Relaxed crystal structures

FeCoSi (Pnma), relaxed in r2SCAN:
{"group": "Pnma", "cell": {"a": 4.859, "b": 3.82, "c": 7.135}, "sites": [["Fe", "4c", 0.0305, 0.25, 0.2447], ["Co", "4c", 0.1895, 0.25, 0.5695], ["Si", "4c", 0.1999, 0.25, 0.906]]}

Nd2Fe15Co2 (R-3m), relaxed in r2SCAN:
{"group": "R-3m", "cell": {"a": 8.582, "c": 12.562}, "sites": [["Nd", "6c", 0, 0, 0.3401], ["Fe", "9d", 0.5, 0, 0.5], ["Fe", "18f", 0.2916, 0, 0], ["Fe", "18h", 0.1637, 0.8363, 0.1749], ["Co", "6c", 0, 0, 0.0925]]}
